Relaxed crystal structures

Bi8TaSb7O32 (P-1), relaxed in r2SCAN:
{"group": "P-1", "cell": {"a": 7.407, "b": 7.408, "c": 12.069, "alpha": 79.2, "beta": 79.23, "gamma": 83.31}, "sites": [["Bi", "2i", 0.1147, 0.129, 0.251], ["Bi", "2i", 0.1292, 0.6148, 0.2508], ["Bi", "2i", 0.3704, 0.8821, 0.7497], ["Bi", "2i", 0.3832, 0.3691, 0.7505], ["Ta", "1a", 0, 0, 0], ["Sb", "1c", 0, 0.5, 0], ["Sb", "1d", 0.5, 0, 0], ["Sb", "1e", 0.5, 0.5, 0], ["Sb", "2i", 0.2501, 0.2492, 0.5002], ["Sb", "2i", 0.2503, 0.7493, 0.4995], ["O", "2i", 0.0131, 0.8012, 0.4377], ["O", "2i", 0.0437, 0.2646, 0.9402], ["O", "2i", 0.0604, 0.3984, 0.1537], ["O", "2i", 0.1027, 0.939, 0.8472], ["O", "2i", 0.1528, 0.8089, 0.6528], ["O", "2i", 0.1905, 0.3457, 0.3459], ["O", "2i", 0.1981, 0.4865, 0.5615], ["O", "2i", 0.2373, 0.9572, 0.0579], ["O", "2i", 0.2646, 0.5456, 0.9371], ["O", "2i", 0.3005, 0.0129, 0.4375], ["O", "2i", 0.3094, 0.152, 0.6539], ["O", "2i", 0.3471, 0.6886, 0.3461], ["O", "2i", 0.3991, 0.5618, 0.1531], ["O", "2i", 0.441, 0.0994, 0.8457], ["O", "2i", 0.4538, 0.2362, 0.0627], ["O", "2i", 0.4872, 0.6991, 0.5614]]}

Bi7GaSb8O32 (C2), relaxed in r2SCAN:
{"group": "C2", "cell": {"a": 10.991, "b": 9.832, "c": 12.026, "beta": 103.65}, "sites": [["Bi", "2a", 0, 0, 0], ["Bi", "2a", 0, 0.4989, 0], ["Bi", "2b", 0, 0.2433, 0.5], ["Bi", "4c", 0.2393, 0.4895, 0.4956], ["Bi", "4c", 0.2465, 0.7383, 0.0002], ["Ga", "2b", 0, 0.8224, 0.5], ["Sb", "4c", 0.1156, 0.742, 0.2544], ["Sb", "4c", 0.121, 0.2419, 0.2483], ["Sb", "4c", 0.1298, 0.491, 0.7499], ["Sb", "4c", 0.1325, 0.9968, 0.7534], ["O", "4c", 0.025, 0.1, 0.3102], ["O", "4c", 0.0282, 0.5919, 0.3134], ["O", "4c", 0.0378, 0.3463, 0.8138], ["O", "4c", 0.039, 0.8487, 0.8116], ["O", "4c", 0.1027, 0.664, 0.0987], ["O", "4c", 0.1046, 0.1644, 0.0947], ["O", "4c", 0.1098, 0.4052, 0.5975], ["O", "4c", 0.1161, 0.9182, 0.6019], ["O", "4c", 0.1291, 0.8169, 0.4138], ["O", "4c", 0.1403, 0.3214, 0.402], ["O", "4c", 0.1475, 0.0735, 0.9057], ["O", "4c", 0.147, 0.571, 0.9038], ["O", "4c", 0.211, 0.8863, 0.1926], ["O", "4c", 0.2123, 0.3885, 0.1859], ["O", "4c", 0.2241, 0.6339, 0.6887], ["O", "4c", 0.2259, 0.138, 0.6861]]}

Bi8Sb7PO32 (P-1), relaxed in r2SCAN:
{"group": "P-1", "cell": {"a": 7.293, "b": 7.328, "c": 11.935, "alpha": 78.52, "beta": 79.34, "gamma": 83.47}, "sites": [["Bi", "2i", 0.1232, 0.6208, 0.2524], ["Bi", "2i", 0.1239, 0.1142, 0.2529], ["Bi", "2i", 0.373, 0.3736, 0.7609], ["Bi", "2i", 0.3838, 0.8612, 0.7581], ["Sb", "1a", 0, 0, 0], ["Sb", "1c", 0, 0.5, 0], ["Sb", "1d", 0.5, 0, 0], ["Sb", "2i", 0.25, 0.2484, 0.502], ["Sb", "2i", 0.2521, 0.7461, 0.5037], ["P", "1e", 0.5, 0.5, 0], ["O", "2i", 0.0132, 0.3126, 0.4345], ["O", "2i", 0.0463, 0.7663, 0.9345], ["O", "2i", 0.0653, 0.8942, 0.1521], ["O", "2i", 0.0952, 0.4465, 0.8453], ["O", "2i", 0.1545, 0.3077, 0.6572], ["O", "2i", 0.1841, 0.8432, 0.3501], ["O", "2i", 0.1893, 0.9844, 0.5651], ["O", "2i", 0.2569, 0.4579, 0.055], ["O", "2i", 0.2643, 0.0568, 0.9344], ["O", "2i", 0.3103, 0.5116, 0.4398], ["O", "2i", 0.3163, 0.6471, 0.6591], ["O", "2i", 0.3458, 0.1935, 0.3444], ["O", "2i", 0.3977, 0.0371, 0.1581], ["O", "2i", 0.4498, 0.5899, 0.865], ["O", "2i", 0.4586, 0.7181, 0.0477], ["O", "2i", 0.4887, 0.1871, 0.5634]]}

LuBi7Sb8O32 (C2), relaxed in r2SCAN:
{"group": "C2", "cell": {"a": 11.015, "b": 9.827, "c": 11.936, "beta": 105}, "sites": [["Lu", "2a", 0, 0, 0], ["Bi", "2a", 0, 0.511, 0], ["Bi", "2b", 0, 0.2564, 0.5], ["Bi", "2b", 0, 0.7568, 0.5], ["Bi", "4c", 0.2413, 0.2455, 0.0016], ["Bi", "4c", 0.2498, 0.9975, 0.5006], ["Sb", "4c", 0.1241, 0.0025, 0.7533], ["Sb", "4c", 0.1252, 0.2508, 0.2495], ["Sb", "4c", 0.1249, 0.503, 0.7502], ["Sb", "4c", 0.1262, 0.7537, 0.2476], ["O", "4c", 0.0283, 0.8649, 0.8253], ["O", "4c", 0.0333, 0.1073, 0.3139], ["O", "4c", 0.0335, 0.3573, 0.8129], ["O", "4c", 0.0337, 0.6103, 0.312], ["O", "4c", 0.1049, 0.1661, 0.0988], ["O", "4c", 0.1055, 0.9217, 0.5989], ["O", "4c", 0.1061, 0.4228, 0.5961], ["O", "4c", 0.1079, 0.6752, 0.0936], ["O", "4c", 0.142, 0.5861, 0.902], ["O", "4c", 0.1432, 0.0751, 0.9093], ["O", "4c", 0.1428, 0.8337, 0.4017], ["O", "4c", 0.1444, 0.3314, 0.4039], ["O", "4c", 0.2154, 0.1481, 0.6899], ["O", "4c", 0.2153, 0.6471, 0.6846], ["O", "4c", 0.2156, 0.9, 0.1834], ["O", "4c", 0.218, 0.3951, 0.186]]}

Bi8NbSb7O32 (P-1), relaxed in r2SCAN:
{"group": "P-1", "cell": {"a": 7.408, "b": 7.409, "c": 12.067, "alpha": 79.15, "beta": 79.21, "gamma": 83.34}, "sites": [["Bi", "2i", 0.1144, 0.1288, 0.2512], ["Bi", "2i", 0.1292, 0.6147, 0.2505], ["Bi", "2i", 0.3705, 0.8821, 0.7498], ["Bi", "2i", 0.3834, 0.3692, 0.7503], ["Nb", "1a", 0, 0, 0], ["Sb", "1c", 0, 0.5, 0], ["Sb", "1d", 0.5, 0, 0], ["Sb", "1e", 0.5, 0.5, 0], ["Sb", "2i", 0.25, 0.2492, 0.5002], ["Sb", "2i", 0.2502, 0.7494, 0.4995], ["O", "2i", 0.0129, 0.8024, 0.4378], ["O", "2i", 0.0443, 0.2651, 0.9401], ["O", "2i", 0.0604, 0.3981, 0.1538], ["O", "2i", 0.1026, 0.9392, 0.8472], ["O", "2i", 0.1533, 0.8086, 0.6529], ["O", "2i", 0.1903, 0.3455, 0.3458], ["O", "2i", 0.1972, 0.4866, 0.5614], ["O", "2i", 0.2374, 0.9567, 0.0577], ["O", "2i", 0.2647, 0.5462, 0.9372], ["O", "2i", 0.3016, 0.0128, 0.4375], ["O", "2i", 0.3096, 0.1521, 0.6539], ["O", "2i", 0.3467, 0.6889, 0.346], ["O", "2i", 0.3991, 0.5613, 0.1532], ["O", "2i", 0.4411, 0.0996, 0.8456], ["O", "2i", 0.4534, 0.2361, 0.0626], ["O", "2i", 0.4873, 0.698, 0.5612]]}

Bi8Sb7AsO32 (P-1), relaxed in r2SCAN:
{"group": "P-1", "cell": {"a": 7.331, "b": 7.353, "c": 11.987, "alpha": 78.61, "beta": 79.02, "gamma": 83.54}, "sites": [["Bi", "2i", 0.1222, 0.6252, 0.2513], ["Bi", "2i", 0.1266, 0.1167, 0.2516], ["Bi", "2i", 0.3712, 0.3771, 0.756], ["Bi", "2i", 0.3823, 0.8664, 0.754], ["Sb", "1a", 0, 0, 0], ["Sb", "1c", 0, 0.5, 0], ["Sb", "1d", 0.5, 0, 0], ["Sb", "2i", 0.2499, 0.2493, 0.5011], ["Sb", "2i", 0.2511, 0.7479, 0.5021], ["As", "1e", 0.5, 0.5, 0], ["O", "2i", 0.0134, 0.3103, 0.4358], ["O", "2i", 0.0506, 0.7651, 0.9357], ["O", "2i", 0.0627, 0.8977, 0.1529], ["O", "2i", 0.0958, 0.4439, 0.8457], ["O", "2i", 0.1532, 0.3089, 0.6557], ["O", "2i", 0.187, 0.8454, 0.3483], ["O", "2i", 0.1907, 0.9854, 0.5639], ["O", "2i", 0.2478, 0.4504, 0.0585], ["O", "2i", 0.2641, 0.0567, 0.9356], ["O", "2i", 0.309, 0.5126, 0.4388], ["O", "2i", 0.3132, 0.6498, 0.6569], ["O", "2i", 0.3467, 0.1919, 0.3453], ["O", "2i", 0.3993, 0.0468, 0.1564], ["O", "2i", 0.4453, 0.5942, 0.8556], ["O", "2i", 0.4505, 0.7268, 0.055], ["O", "2i", 0.4876, 0.1896, 0.563]]}

Bi7ScSb8O32 (C2), relaxed in r2SCAN:
{"group": "C2", "cell": {"a": 11.117, "b": 9.793, "c": 11.967, "beta": 103.42}, "sites": [["Bi", "2a", 0, 0, 0], ["Bi", "2a", 0, 0.4998, 0], ["Bi", "2b", 0, 0.2501, 0.5], ["Bi", "4c", 0.2476, 0.9869, 0.5008], ["Bi", "4c", 0.2488, 0.7387, 0.0013], ["Sc", "2b", 0, 0.7703, 0.5], ["Sb", "4c", 0.1217, 0.7439, 0.2544], ["Sb", "4c", 0.1229, 0.2445, 0.2493], ["Sb", "4c", 0.1272, 0.4957, 0.7475], ["Sb", "4c", 0.1273, 0.9933, 0.7502], ["O", "4c", 0.0188, 0.6138, 0.3254], ["O", "4c", 0.0227, 0.1073, 0.312], ["O", "4c", 0.0271, 0.3599, 0.8119], ["O", "4c", 0.0275, 0.8565, 0.8131], ["O", "4c", 0.1044, 0.1647, 0.0955], ["O", "4c", 0.1042, 0.6621, 0.1001], ["O", "4c", 0.1055, 0.9071, 0.5995], ["O", "4c", 0.109, 0.411, 0.5957], ["O", "4c", 0.1397, 0.8201, 0.4099], ["O", "4c", 0.1418, 0.3274, 0.4016], ["O", "4c", 0.1442, 0.5766, 0.9016], ["O", "4c", 0.1459, 0.0747, 0.9036], ["O", "4c", 0.2219, 0.3817, 0.1855], ["O", "4c", 0.2219, 0.8814, 0.1907], ["O", "4c", 0.228, 0.1289, 0.6856], ["O", "4c", 0.2281, 0.6314, 0.6858]]}

Bi8VSb7O32 (P-1), relaxed in r2SCAN:
{"group": "P-1", "cell": {"a": 7.362, "b": 7.374, "c": 12, "alpha": 79, "beta": 79.31, "gamma": 83.35}, "sites": [["Bi", "2i", 0.1187, 0.6335, 0.2468], ["Bi", "2i", 0.1268, 0.1189, 0.2456], ["Bi", "2i", 0.3708, 0.3841, 0.7493], ["Bi", "2i", 0.3827, 0.875, 0.7492], ["V", "1a", 0, 0, 0], ["Sb", "1c", 0, 0.5, 0], ["Sb", "1d", 0.5, 0, 0], ["Sb", "1e", 0.5, 0.5, 0], ["Sb", "2i", 0.249, 0.2508, 0.4991], ["Sb", "2i", 0.25, 0.7516, 0.499], ["O", "2i", 0.0118, 0.3047, 0.4366], ["O", "2i", 0.0395, 0.7704, 0.9487], ["O", "2i", 0.0566, 0.902, 0.1456], ["O", "2i", 0.0999, 0.4509, 0.8435], ["O", "2i", 0.1518, 0.3086, 0.6545], ["O", "2i", 0.1883, 0.8502, 0.3447], ["O", "2i", 0.1956, 0.9877, 0.5616], ["O", "2i", 0.2361, 0.4492, 0.064], ["O", "2i", 0.2581, 0.0412, 0.9417], ["O", "2i", 0.3042, 0.514, 0.4371], ["O", "2i", 0.3139, 0.6547, 0.6524], ["O", "2i", 0.3447, 0.1914, 0.344], ["O", "2i", 0.3993, 0.0584, 0.154], ["O", "2i", 0.4352, 0.6036, 0.8478], ["O", "2i", 0.4538, 0.7342, 0.0646], ["O", "2i", 0.4862, 0.1943, 0.5631]]}

Bi7InSb8O32 (C2), relaxed in r2SCAN:
{"group": "C2", "cell": {"a": 11.178, "b": 9.793, "c": 11.972, "beta": 102.72}, "sites": [["Bi", "2a", 0, 0, 0], ["Bi", "2a", 0, 0.5005, 0], ["Bi", "2b", 0, 0.2507, 0.5], ["Bi", "4c", 0.2477, 0.9864, 0.5036], ["Bi", "4c", 0.2488, 0.7377, 0.0003], ["In", "2b", 0, 0.7607, 0.5], ["Sb", "4c", 0.121, 0.744, 0.2544], ["Sb", "4c", 0.1218, 0.2445, 0.2487], ["Sb", "4c", 0.1288, 0.495, 0.747], ["Sb", "4c", 0.1286, 0.993, 0.7512], ["O", "4c", 0.0141, 0.6173, 0.3282], ["O", "4c", 0.017, 0.112, 0.3099], ["O", "4c", 0.0236, 0.3652, 0.8115], ["O", "4c", 0.0245, 0.8591, 0.8122], ["O", "4c", 0.1031, 0.1645, 0.095], ["O", "4c", 0.1031, 0.6617, 0.1004], ["O", "4c", 0.1092, 0.4096, 0.596], ["O", "4c", 0.1086, 0.9101, 0.6007], ["O", "4c", 0.1413, 0.3277, 0.4006], ["O", "4c", 0.1433, 0.8192, 0.4103], ["O", "4c", 0.144, 0.5778, 0.9002], ["O", "4c", 0.1471, 0.0736, 0.9046], ["O", "4c", 0.2245, 0.3771, 0.184], ["O", "4c", 0.2246, 0.8775, 0.1907], ["O", "4c", 0.2334, 0.6274, 0.6873], ["O", "4c", 0.2341, 0.1242, 0.6875]]}
